Relaxed surfaces of Ag5Ga4Te9 (C2)

Miller indices refer to the conventional cell with roughly a = 13.7 Å, b = 6.4 Å, c = 13.3 Å, beta = 106.3°. A slab's termination, or an adsorbate's site, needn't be the most stable one. Unless it was free, the lattice is the bulk crystal's, which may come from another functional.

A (100) slab with CO2H added as an adsorbate (10 Ag, 1 C, 8 Ga, 1 H, 2 O and 18 Te atoms), relaxed in r2SCAN with the first 18 atoms held:
40
Lattice="6.3712 0 0 0 13.2469 0 0 0 25.378" pbc="T T F"
Te 4.838 11.604 5.504
Te 4.469 7.159 5.88
Te 4.642 2.548 5.957
Ga 5.926 0.372 6.559
Ag 5.834 4.946 6.577
Ag 5.877 9.39 6.666
Ag 3.465 11.212 7.884
Te 1.652 0.303 8.066
Ga 3.091 2.563 8.089
Te 1.688 4.78 8.138
Ga 3.256 6.968 8.131
Te 1.613 9.081 8.353
Ag 6.368 0.204 10.315
Te 4.584 2.366 10.264
Ag 6.296 4.558 10.292
Te 4.738 6.864 10.33
Te 4.794 11.168 10.329
Ga 6.279 9.031 10.414
Ga 3.091 2.239 12.451
Te 1.598 4.462 12.511
Te 1.59 0.147 12.58
Ag 3.083 6.822 12.565
Te 1.389 9.002 12.636
Ag 3.202 11.148 12.555
Te 4.81 2.192 14.529
Ga 6.338 4.339 14.543
Te 4.9 6.59 14.727
Ga 6.264 8.869 14.792
Te 4.782 11.086 14.863
Ag 0.446 0.049 15.101
Ag 2.635 6.681 16.209
Ag 2.778 1.761 16.28
Ga 2.723 11.021 16.427
Te 1.517 4.225 16.702
Te 1.342 8.888 17.002
H 5.432 5.661 17.261
Te 1.648 12.972 17.585
O 5.332 5.179 18.105
C 6.299 4.284 18.285
O 6.366 3.548 19.209

A (100) slab with CO2H added as an adsorbate (10 Ag, 1 C, 8 Ga, 1 H, 2 O and 18 Te atoms), relaxed in r2SCAN with the first 18 atoms held:
40
Lattice="6.3712 0 0 0 13.2469 0 0 0 25.378" pbc="T T F"
Te 4.838 11.604 5.504
Te 4.469 7.159 5.88
Te 4.642 2.548 5.957
Ga 5.926 0.372 6.559
Ag 5.834 4.946 6.577
Ag 5.877 9.39 6.666
Ag 3.465 11.212 7.884
Te 1.652 0.303 8.066
Ga 3.091 2.563 8.089
Te 1.688 4.78 8.138
Ga 3.256 6.968 8.131
Te 1.613 9.081 8.353
Ag 6.368 0.204 10.315
Te 4.584 2.366 10.264
Ag 6.296 4.558 10.292
Te 4.738 6.864 10.33
Te 4.794 11.168 10.329
Ga 6.279 9.031 10.414
Ag 3.005 11.118 12.348
Ga 3.113 2.454 12.486
Te 1.531 4.569 12.565
Ag 3.153 6.813 12.567
Te 1.37 8.917 12.604
Te 1.682 0.232 12.81
Te 4.815 2.493 14.508
Te 4.652 10.765 14.59
Ga 0.088 4.564 14.797
Te 4.801 6.639 14.771
Ga 6.323 8.762 14.823
Ag 5.747 13.193 14.767
Te 1.897 0.196 15.789
Ag 2.92 3.175 16.22
Ag 2.631 6.477 16.438
Ga 2.795 11.01 16.368
Te 1.366 8.939 16.998
Te 0.917 4.502 17.247
O 3.559 11.465 18.073
O 2.482 0.193 18.266
C 3.224 12.542 18.681
H 3.668 12.646 19.682

A (100) slab with CO2H added as an adsorbate (10 Ag, 1 C, 8 Ga, 1 H, 2 O and 18 Te atoms), relaxed in r2SCAN with the first 18 atoms held:
40
Lattice="6.3712 0 0 0 13.2469 0 0 0 25.378" pbc="T T F"
Te 4.838 11.604 5.504
Te 4.469 7.159 5.88
Te 4.642 2.548 5.957
Ga 5.926 0.372 6.559
Ag 5.834 4.946 6.577
Ag 5.877 9.39 6.666
Ag 3.465 11.212 7.884
Te 1.652 0.303 8.066
Ga 3.091 2.563 8.089
Te 1.688 4.78 8.138
Ga 3.256 6.968 8.131
Te 1.613 9.081 8.353
Ag 6.368 0.204 10.315
Te 4.584 2.366 10.264
Ag 6.296 4.558 10.292
Te 4.738 6.864 10.33
Te 4.794 11.168 10.329
Ga 6.279 9.031 10.414
Ga 3.072 2.305 12.456
Te 1.538 4.471 12.549
Ag 3.126 11.103 12.5
Te 1.594 0.148 12.557
Ag 3.142 6.748 12.616
Te 1.401 8.923 12.609
Te 4.783 2.233 14.497
Ga 0.037 4.372 14.747
Te 4.728 10.962 14.736
Te 4.883 6.589 14.779
Ga 6.328 8.838 14.842
Ag 0.113 13.195 14.915
Ag 2.669 1.852 16.164
Ag 2.624 6.394 16.322
Ga 3.059 10.867 16.827
Te 1.311 4.126 16.97
Te 1.421 8.777 16.989
Te 1.503 12.919 17.248
O 4.438 10.654 18.094
C 3.992 10.48 19.314
O 2.818 10.429 19.621
H 4.806 10.38 20.049

A (100) slab (10 Ag, 8 Ga and 18 Te atoms), relaxed in r2SCAN with the first 18 atoms held:
36
Lattice="6.3712 0 0 0 13.2469 0 0 0 25.378" pbc="T T F"
Te 4.838 11.604 5.504
Te 4.469 7.159 5.88
Te 4.642 2.548 5.957
Ga 5.926 0.372 6.559
Ag 5.834 4.946 6.577
Ag 5.877 9.39 6.666
Ag 3.465 11.212 7.884
Te 1.652 0.303 8.066
Ga 3.091 2.563 8.089
Te 1.688 4.78 8.138
Ga 3.256 6.968 8.131
Te 1.613 9.081 8.353
Ag 6.368 0.204 10.315
Te 4.584 2.366 10.264
Ag 6.296 4.558 10.292
Te 4.738 6.864 10.33
Te 4.794 11.168 10.329
Ga 6.279 9.031 10.414
Te 1.612 0.141 12.544
Ga 3.097 2.277 12.467
Te 1.548 4.44 12.552
Ag 3.104 6.747 12.581
Te 1.399 8.943 12.613
Ag 3.182 11.103 12.563
Te 4.793 2.227 14.533
Te 4.87 6.534 14.735
Ga 0.062 4.341 14.751
Ga 6.278 8.749 14.788
Te 4.845 11.012 14.807
Ag 0.289 0.1 14.988
Ag 2.677 1.955 16.22
Ag 2.648 6.362 16.297
Ga 2.748 10.945 16.311
Te 1.462 8.769 16.918
Te 1.257 4.17 17.014
Te 1.661 12.962 17.365
